Relaxed point defects in Ba4SnO6 (R-3c)

Each is one defect in a periodic cell, named by the atoms that it adds and removes. Nearby atoms may have rearranged, and its site needn't be the most stable one. Unless it was free, the lattice is the bulk crystal's, which may come from another functional.

One O vacancy (Ba24O35Sn6), relaxed in r2SCAN:
65
Lattice="5.1848 8.9804 0 10.3696 0 0 0 0 -12.8444" pbc="T T T"
Sn 0.137 0.016 -12.785
O 9.319 4.611 -11.959
O 12.042 5.82 -11.955
O 9.568 7.631 -11.92
Ba 5.18 2.901 -11.766
Ba 11.754 3.096 -11.83
Ba 7.007 6.142 -11.814
Ba 12.301 8.718 -11.768
O 9.25 1.457 -11.499
O 4.457 7.277 -11.508
Sn 10.317 6.017 -10.721
O 3.416 2.721 -9.802
O 5.854 4.537 -9.803
O 6.184 1.556 -9.736
Ba 8.484 3.245 -9.621
Ba 13.652 5.714 -9.641
Ba 15.542 8.968 -9.626
O 11.041 4.406 -9.516
O 8.604 6.188 -9.48
O 11.361 7.397 -9.485
Ba 9.017 8.957 -9.515
Sn 5.172 2.982 -8.551
O 14.514 7.591 -7.667
O 6.915 8.789 -7.668
O 9.672 1.587 -7.649
Ba 7.083 0.266 -7.466
Ba 1.866 2.731 -7.496
Ba 6.608 5.979 -7.51
Ba 10.377 5.963 -7.506
O 4.477 1.401 -7.299
O 6.901 3.188 -7.316
O 4.136 4.383 -7.347
Sn 0.006 0.001 -6.416
O 11.411 4.599 -5.518
O 8.653 5.811 -5.539
O 11.085 7.587 -5.541
Ba 8.486 8.724 -5.363
Ba 5.179 3.013 -5.338
Ba 8.952 3.001 -5.33
Ba 13.687 6.25 -5.349
O 8.651 0.193 -5.187
O 1.04 1.399 -5.204
O 5.881 7.384 -5.219
Sn 10.38 6.009 -4.302
O 4.159 1.6 -3.374
O 6.923 2.794 -3.366
O 4.508 4.595 -3.343
Ba 0.008 0 -3.179
Ba 6.635 0.007 -3.235
Ba 12.254 3.282 -3.213
Ba 7.073 5.715 -3.233
O 9.673 4.447 -3.071
O 12.107 6.219 -3.056
O 9.361 7.435 -3.095
Sn 5.201 2.993 -2.131
O 11.061 1.727 -1.344
O 6.285 7.492 -1.343
Ba 3.319 0.259 -1.191
Ba 3.789 6.013 -1.054
Ba 10.333 6.04 -1.092
O 13.937 8.794 -1.128
Ba 8.517 2.704 -1.048
O 5.884 1.354 -0.943
O 3.475 3.174 -0.898
O 6.226 4.353 -0.877

One O vacancy (Ba24O35Sn6, charge -2), loosely relaxed in r2SCAN:
65
Lattice="5.1848 8.9804 0 10.3696 0 0 0 0 -12.8444" pbc="T T T"
Sn 5.24 8.969 -12.831
O 9.305 4.607 -11.958
O 12.071 5.773 -11.968
Ba 11.769 3.017 -11.871
O 9.618 7.584 -11.911
Ba 7.012 6.144 -11.767
Ba 5.167 2.891 -11.73
Ba 12.262 8.719 -11.75
O 9.085 1.507 -11.541
O 4.446 7.176 -11.54
Sn 10.349 5.985 -10.732
O 5.918 4.569 -9.766
Ba 10.295 0.008 -9.704
O 6.192 1.575 -9.688
O 3.498 2.88 -9.689
Ba 8.494 3.25 -9.634
Ba 3.303 5.711 -9.642
O 11.052 4.388 -9.526
O 8.638 6.17 -9.482
O 11.423 7.351 -9.516
Ba 9.02 8.951 -9.454
Sn 5.207 3.027 -8.506
O 6.903 8.794 -7.653
O 9.676 1.586 -7.649
O 14.533 7.586 -7.645
Ba 7.08 0.255 -7.49
Ba 1.878 2.716 -7.549
Ba 6.634 6.009 -7.509
Ba 10.396 5.977 -7.524
O 6.94 3.199 -7.288
O 4.205 4.445 -7.263
O 4.483 1.452 -7.248
Sn 0.006 0.002 -6.437
O 11.401 4.604 -5.524
O 8.656 5.83 -5.544
O 11.094 7.587 -5.529
Ba 13.695 6.246 -5.359
Ba 8.492 8.743 -5.359
Ba 5.215 3.018 -5.318
Ba 8.966 3.004 -5.347
O 8.641 0.202 -5.201
O 1.038 1.4 -5.212
O 5.888 7.383 -5.213
Sn 10.38 6.015 -4.307
O 4.166 1.602 -3.364
O 4.504 4.594 -3.352
O 6.93 2.789 -3.342
Ba 6.621 0.004 -3.216
Ba 12.249 3.273 -3.237
Ba 7.067 5.718 -3.231
Ba 15.542 8.97 -3.2
O 9.657 4.458 -3.093
O 12.109 6.207 -3.068
O 9.372 7.432 -3.095
Sn 5.189 2.987 -2.12
O 11.016 1.765 -1.454
O 6.276 7.462 -1.385
O 13.864 8.747 -1.187
Ba 3.27 0.268 -1.135
Ba 10.341 6.021 -1.086
Ba 8.502 2.721 -1.03
Ba 3.768 5.977 -1.036
O 5.871 1.357 -0.938
O 3.459 3.169 -0.916
O 6.196 4.357 -0.889

One O vacancy (Ba24O35Sn6, charge -1, atomic moments summing to 0.4 μB), relaxed in r2SCAN:
65
Lattice="5.1848 8.9804 0 10.3696 0 0 0 0 -12.8444" pbc="T T T"
Sn 5.266 8.976 -12.831
O 9.308 4.6 -11.958
O 12.052 5.78 -11.968
O 9.601 7.587 -11.927
Ba 11.77 3.038 -11.843
Ba 7.009 6.147 -11.796
Ba 12.272 8.712 -11.763
Ba 5.156 2.891 -11.736
O 9.128 1.48 -11.499
O 4.444 7.194 -11.513
Sn 10.335 5.993 -10.73
O 5.903 4.554 -9.779
O 6.188 1.569 -9.7
O 3.472 2.847 -9.707
Ba 15.54 8.978 -9.688
Ba 8.482 3.25 -9.628
Ba 3.294 5.707 -9.64
O 11.042 4.39 -9.516
O 8.626 6.184 -9.48
O 11.405 7.365 -9.505
Ba 9.035 8.964 -9.486
Sn 5.197 3.015 -8.514
O 9.68 1.591 -7.667
O 14.527 7.598 -7.673
O 6.915 8.797 -7.668
Ba 7.082 0.261 -7.484
Ba 1.877 2.733 -7.518
Ba 6.624 5.999 -7.51
Ba 10.387 5.974 -7.518
O 4.481 1.435 -7.259
O 6.93 3.196 -7.288
O 4.184 4.431 -7.284
Sn 0.008 0.007 -6.442
O 11.406 4.604 -5.526
O 8.656 5.824 -5.547
O 11.089 7.591 -5.539
Ba 13.697 6.253 -5.354
Ba 8.486 8.735 -5.354
Ba 5.2 3.014 -5.318
Ba 8.961 3.001 -5.34
O 8.646 0.202 -5.208
O 1.039 1.403 -5.216
O 5.884 7.39 -5.226
Sn 10.38 6.014 -4.307
O 4.157 1.598 -3.363
O 6.927 2.787 -3.349
O 4.511 4.593 -3.344
Ba 6.623 0.004 -3.22
Ba 12.253 3.277 -3.228
Ba 7.07 5.715 -3.233
Ba 15.547 8.979 -3.203
O 9.663 4.451 -3.09
O 12.106 6.209 -3.065
O 9.368 7.433 -3.092
Sn 5.194 2.988 -2.119
O 11.025 1.757 -1.416
O 6.274 7.469 -1.388
O 13.886 8.763 -1.169
Ba 3.289 0.27 -1.135
Ba 10.335 6.015 -1.093
Ba 8.503 2.71 -1.028
Ba 3.777 5.989 -1.039
O 5.874 1.354 -0.936
O 3.463 3.176 -0.908
O 6.21 4.349 -0.871

One O vacancy (Ba24O35Sn6, charge +2), relaxed in HSE06:
65
Lattice="5.1848 8.9804 0 10.3696 0 0 0 0 -12.8444" pbc="T T T"
O 9.341 4.608 -11.953
O 12.037 5.875 -11.935
O 9.533 7.656 -11.879
Ba 5.116 2.919 -11.778
Ba 11.744 3.162 -11.806
Ba 7.04 6.08 -11.796
Ba 12.162 8.72 -11.734
O 9.519 1.352 -11.588
O 4.599 7.456 -11.592
Sn 10.306 6.023 -10.689
O 6.226 1.582 -9.787
O 3.408 2.649 -9.814
O 5.813 4.547 -9.837
Ba 8.5 3.24 -9.598
Ba 13.65 5.733 -9.606
Ba 5.298 8.961 -9.578
O 11.054 4.429 -9.512
O 8.606 6.161 -9.464
O 11.356 7.399 -9.464
Ba 9.085 8.942 -9.422
Sn 5.181 2.983 -8.578
O 9.713 1.559 -7.685
O 14.557 7.621 -7.715
O 6.954 8.772 -7.621
Ba 7.121 0.289 -7.458
Ba 1.898 2.726 -7.481
Ba 10.37 5.943 -7.472
Ba 6.602 5.958 -7.497
O 6.913 3.205 -7.365
O 4.13 4.371 -7.385
O 4.538 1.411 -7.308
Sn 5.214 8.975 -6.419
O 11.406 4.587 -5.488
O 8.653 5.76 -5.493
O 11.068 7.556 -5.518
Ba 5.198 3.03 -5.365
Ba 13.658 6.271 -5.361
Ba 8.514 8.713 -5.36
Ba 8.974 2.997 -5.35
O 8.686 0.189 -5.194
O 1.039 1.388 -5.189
O 5.864 7.375 -5.202
Sn 10.37 5.986 -4.276
O 4.159 1.622 -3.385
O 6.91 2.826 -3.368
O 4.494 4.605 -3.355
Ba 6.614 0.012 -3.264
Ba 7.078 5.702 -3.252
Ba 5.243 8.968 -3.258
Ba 12.264 3.3 -3.244
O 9.31 7.403 -3.079
O 9.687 4.405 -3.012
O 12.076 6.192 -3.041
Sn 5.187 3.006 -2.151
O 13.755 8.772 -1.296
Ba 3.336 0.299 -1.225
O 11.145 1.493 -1.091
Ba 8.451 2.776 -1.119
Ba 3.724 5.941 -1.118
Ba 10.321 6.079 -1.075
O 6.26 7.648 -1.082
O 5.857 1.4 -0.935
O 3.444 3.211 -0.932
O 6.223 4.368 -0.896
Sn 15.361 8.946 -0.109

One O vacancy (Ba24O35Sn6, charge +1, atomic moments summing to 0.5 μB), relaxed in HSE06:
65
Lattice="5.1848 8.9804 0 10.3696 0 0 0 0 -12.8444" pbc="T T T"
O 9.335 4.607 -11.95
O 12.053 5.831 -11.94
O 9.588 7.624 -11.904
Ba 5.141 2.921 -11.772
Ba 11.747 3.109 -11.808
Ba 7.045 6.136 -11.795
Ba 12.23 8.711 -11.758
O 9.396 1.388 -11.579
O 4.529 7.396 -11.583
Sn 10.326 6.014 -10.702
O 6.218 1.584 -9.771
O 3.43 2.709 -9.796
O 5.836 4.552 -9.822
Ba 8.49 3.251 -9.613
Ba 13.653 5.717 -9.624
Ba 5.225 8.969 -9.606
O 11.05 4.415 -9.508
O 8.621 6.173 -9.471
O 11.371 7.39 -9.472
Ba 9.056 8.955 -9.489
Sn 5.181 2.988 -8.566
O 9.697 1.574 -7.667
O 14.535 7.609 -7.686
O 6.927 8.778 -7.649
Ba 7.102 0.285 -7.463
Ba 1.891 2.72 -7.489
Ba 6.597 5.971 -7.501
Ba 10.373 5.956 -7.485
O 4.139 4.378 -7.36
O 4.517 1.406 -7.312
O 6.907 3.204 -7.346
Sn 5.202 8.979 -6.42
O 11.408 4.596 -5.498
O 8.653 5.779 -5.506
O 11.064 7.569 -5.52
Ba 5.191 3.015 -5.354
Ba 13.665 6.267 -5.357
Ba 8.493 8.71 -5.36
Ba 8.97 3.001 -5.345
O 8.667 0.196 -5.197
O 1.039 1.388 -5.195
O 5.868 7.381 -5.208
Sn 10.372 5.995 -4.283
O 4.154 1.614 -3.374
O 6.909 2.807 -3.364
O 4.503 4.596 -3.353
Ba 6.61 0.007 -3.241
Ba 12.259 3.291 -3.223
Ba 7.077 5.706 -3.229
Ba 5.203 8.972 -3.231
O 9.329 7.406 -3.076
O 9.685 4.418 -3.037
O 12.086 6.205 -3.047
Sn 5.19 3.001 -2.14
Ba 3.321 0.29 -1.186
O 11.091 1.58 -1.208
O 6.25 7.589 -1.202
O 13.833 8.782 -1.224
Ba 8.473 2.736 -1.091
Ba 3.758 5.974 -1.091
Ba 10.336 6.048 -1.079
O 5.863 1.386 -0.934
O 3.458 3.198 -0.918
O 6.222 4.364 -0.887
Sn 15.503 8.968 -0.035

One O vacancy (Ba24O35Sn6), loosely relaxed in HSE06:
65
Lattice="5.1848 8.9804 0 10.3696 0 0 0 0 -12.8444" pbc="T T T"
Sn 0.13 0.017 -12.783
O 9.323 4.625 -11.959
O 12.03 5.814 -11.957
O 9.579 7.625 -11.92
Ba 5.174 2.89 -11.761
Ba 11.734 3.1 -11.825
Ba 7.023 6.15 -11.813
Ba 12.313 8.703 -11.763
O 9.25 1.452 -11.498
O 4.472 7.274 -11.507
Sn 10.317 6.021 -10.716
O 3.419 2.712 -9.803
O 5.843 4.53 -9.804
O 6.188 1.564 -9.733
Ba 8.478 3.253 -9.627
Ba 13.643 5.698 -9.647
Ba 15.515 8.97 -9.625
O 11.029 4.412 -9.516
O 8.612 6.195 -9.478
O 11.365 7.386 -9.481
Ba 9.049 8.96 -9.521
Sn 5.168 2.978 -8.556
O 14.512 7.602 -7.665
O 6.902 8.781 -7.676
O 9.681 1.583 -7.648
Ba 7.094 0.283 -7.465
Ba 1.873 2.716 -7.499
Ba 6.589 5.973 -7.511
Ba 10.376 5.959 -7.504
O 4.133 4.37 -7.352
O 4.486 1.402 -7.301
O 6.89 3.192 -7.322
Sn 0.006 0.002 -6.415
O 11.414 4.612 -5.513
O 8.659 5.806 -5.532
O 11.073 7.584 -5.541
Ba 13.679 6.269 -5.35
Ba 8.472 8.71 -5.364
Ba 5.179 3.013 -5.341
Ba 8.972 3.005 -5.334
O 8.659 0.202 -5.187
O 1.043 1.391 -5.208
O 5.872 7.386 -5.224
Sn 10.38 6.013 -4.3
O 4.158 1.612 -3.374
O 6.917 2.786 -3.366
O 4.517 4.588 -3.343
Ba 6.607 0.006 -3.241
Ba 12.259 3.294 -3.204
Ba 7.076 5.71 -3.219
Ba 5.201 8.978 -3.185
O 9.68 4.452 -3.073
O 12.1 6.227 -3.057
O 9.357 7.429 -3.099
Sn 5.203 2.993 -2.131
O 11.057 1.718 -1.337
O 6.292 7.51 -1.335
Ba 3.326 0.273 -1.198
Ba 3.814 6.015 -1.056
Ba 10.331 6.048 -1.097
O 13.949 8.787 -1.127
Ba 8.509 2.688 -1.042
O 5.879 1.358 -0.946
O 3.486 3.18 -0.897
O 6.227 4.34 -0.872

One O vacancy (Ba24O35Sn6, charge -1, atomic moments summing to 0.4 μB), relaxed in HSE06:
65
Lattice="5.1848 8.9804 0 10.3696 0 0 0 0 -12.8444" pbc="T T T"
Sn 5.27 8.97 -12.835
O 9.302 4.607 -11.967
O 12.039 5.761 -11.976
O 9.611 7.579 -11.933
Ba 11.738 3.045 -11.847
Ba 7.02 6.149 -11.786
Ba 12.283 8.69 -11.761
Ba 5.148 2.881 -11.726
O 9.111 1.47 -11.491
O 4.456 7.189 -11.513
Sn 10.332 5.991 -10.734
O 5.903 4.545 -9.777
Ba 10.345 -0.001 -9.69
O 6.178 1.572 -9.69
O 3.478 2.855 -9.696
Ba 3.293 5.696 -9.651
Ba 8.476 3.247 -9.636
O 11.028 4.391 -9.525
O 8.634 6.194 -9.484
O 11.404 7.359 -9.51
Ba 9.058 8.964 -9.482
Sn 5.196 3.02 -8.507
O 9.691 1.587 -7.668
O 14.525 7.618 -7.68
O 6.908 8.791 -7.677
Ba 7.095 0.283 -7.475
Ba 1.887 2.717 -7.527
Ba 6.609 6.001 -7.517
Ba 10.382 5.973 -7.525
O 4.489 1.438 -7.257
O 6.923 3.201 -7.283
O 4.19 4.43 -7.273
Sn 0.013 0.01 -6.445
O 11.408 4.616 -5.531
O 8.662 5.824 -5.547
O 11.08 7.592 -5.545
Ba 13.689 6.27 -5.36
Ba 8.478 8.721 -5.363
Ba 5.2 3.014 -5.313
Ba 8.979 3.007 -5.341
O 8.659 0.213 -5.21
O 1.046 1.396 -5.219
O 5.876 7.396 -5.229
Sn 10.381 6.019 -4.312
O 4.153 1.606 -3.355
O 6.919 2.774 -3.339
O 4.523 4.589 -3.335
Ba 6.603 0.004 -3.224
Ba 10.369 0.005 -3.21
Ba 12.253 3.292 -3.216
Ba 7.078 5.706 -3.218
O 9.669 4.462 -3.096
O 12.099 6.221 -3.07
O 9.372 7.431 -3.096
Sn 5.194 2.986 -2.111
O 11.016 1.757 -1.421
O 6.277 7.478 -1.392
O 13.904 8.753 -1.163
Ba 3.29 0.284 -1.138
Ba 10.337 6.018 -1.098
Ba 8.487 2.685 -1.02
Ba 3.8 5.984 -1.038
O 5.86 1.35 -0.931
O 3.47 3.183 -0.9
O 6.213 4.334 -0.858

One O vacancy (Ba24O35Sn6, charge -2), relaxed in HSE06:
65
Lattice="5.1848 8.9804 0 10.3696 0 0 0 0 -12.8444" pbc="T T T"
O 9.34 4.596 -11.973
O 12.092 5.726 -11.991
Ba 11.741 2.975 -11.914
O 9.664 7.543 -11.942
Ba 12.24 8.699 -11.771
Ba 5.181 2.864 -11.692
Ba 7.075 6.098 -11.726
O 4.532 7.144 -11.585
O 8.819 1.576 -11.384
Sn 10.383 5.968 -10.747
Ba 10.246 0.051 -9.749
O 3.505 2.971 -9.665
O 5.946 4.559 -9.737
Ba 3.318 5.705 -9.66
O 6.106 1.566 -9.617
Ba 8.475 3.284 -9.564
O 11.053 4.392 -9.529
O 8.675 6.192 -9.494
O 11.458 7.336 -9.535
Ba 9.014 8.942 -9.453
Sn 5.19 3.045 -8.47
O 9.684 1.605 -7.651
O 14.516 7.63 -7.668
O 6.882 8.795 -7.683
Ba 1.875 2.71 -7.57
Ba 7.076 0.281 -7.483
Ba 6.618 6.026 -7.501
Ba 10.403 5.989 -7.539
O 4.424 1.492 -7.214
O 6.917 3.188 -7.24
O 4.23 4.488 -7.232
Sn 10.373 0.019 -6.461
O 8.655 5.85 -5.564
O 11.394 4.627 -5.549
O 11.082 7.604 -5.539
Ba 13.694 6.278 -5.369
Ba 8.475 8.742 -5.372
Ba 5.203 3.027 -5.293
Ba 8.979 3.009 -5.346
O 8.651 0.223 -5.211
O 1.042 1.398 -5.229
O 5.874 7.405 -5.226
Sn 10.373 6.028 -4.328
O 4.168 1.614 -3.35
O 6.932 2.762 -3.323
Ba 12.269 3.294 -3.271
O 4.549 4.598 -3.319
Ba 10.356 0.019 -3.227
Ba 7.091 5.694 -3.209
Ba 11.799 8.976 -3.223
O 9.639 4.489 -3.131
O 12.094 6.205 -3.095
O 9.371 7.436 -3.095
Sn 5.214 2.976 -2.097
O 11.045 1.822 -1.567
O 6.277 7.49 -1.354
O 13.868 8.675 -1.21
Ba 3.295 0.287 -1.143
Ba 10.352 5.99 -1.106
Ba 8.511 2.644 -0.965
Ba 3.763 5.922 -1.039
O 5.862 1.332 -0.931
O 3.492 3.159 -0.895
O 6.23 4.322 -0.865
Sn 5.262 8.822 -0.023
